Crystal record: Mg2Y2Cu2As3P (Cm)

This crystal was built from MgYCuP2 (P3m1; itself a constructed crystal) by replacing 75% of the P by As in an ordered pattern.

Structure relaxed by r2SCAN in a DFT program. Relaxed separately: the hybrid HSE06, PBEsol and the machine-learned potential MACE-MPA-0.

Computing times, on virtual CPUs of a shared Intel Xeon server
Method | k-points | One run
r2SCAN | 6×6×6 | 2.8 min on 2 CPUs
PBEsol | 6×6×6 | 3.2 min on 1 CPU
r2SCAN+D3(BJ)-ATM | 6×6×6 | 2 min on 2 CPUs
HSE06 | 4×4×4 | 3.5 min on 2 CPUs
MACE-MPA-0 | n/a | under 1 s on 1 CPU
One run is the wall time to compute the 10-atom cell from scratch, at fixed geometry with those k-points, plus any analysis of its bands, orbitals and charges, which differs between methods. Semilocal runs correct the energies, forces and stresses of HSE06 for a coarse k-mesh, and a single run's time leaves them out.

The formation energy's elemental references include orthorhombic P. The HSE06 k-mesh is coarse, which can put its gap about 0.05 eV off.

The crystal is monoclinic (Cm). Its primitive cell in extended XYZ format, in Å:
10
Lattice="-4.1318 0 0 0 7.1538 0.0012 2.0659 -3.5781 -6.8053" pbc="T T T"
Mg -2.066 -1.145 -4.082
Mg 0 2.336 -4.089
As -2.066 5.966 -1.541
As 0 2.38 -1.542
As 0 -2.389 -4.999
P -2.066 1.196 -5.018
Cu 0 4.764 -2.279
Cu -2.066 1.198 -2.319
Y -2.066 3.56 -6.773
Y 0 0.011 -6.776

At 0 K, r2SCAN finds no imaginary vibration at the zone centre. Its r2SCAN energy of mixing from MgYCuP2 and MgYCuAs2 in the P3m1 structure is +9 meV/atom.

Property | r2SCAN | HSE06 | PBEsol | MACE-MPA-0
Band gap (eV) | 0.51 | 0.86 | 0.20 | n/a
Formation energy (eV/atom) | −1.002 | −1.018 | −0.845 | −0.828
Volume per atom (Å³) | 20.11 | 20.25 | 19.59 | 20.46
Bulk modulus (GPa) | n/a | n/a | 79 | 62
Harmonic-mean hole mass (m_e) | 0.28 | 0.26 | n/a | n/a
Shear modulus (GPa) | n/a | n/a | 45 | 35
Debye temperature from elasticity (K) | n/a | n/a | 361 | 324

In r2SCAN the gap is nearly direct in this ordered cell; the valence edge is mainly As p and Cu d; the conduction edge is mainly Y d.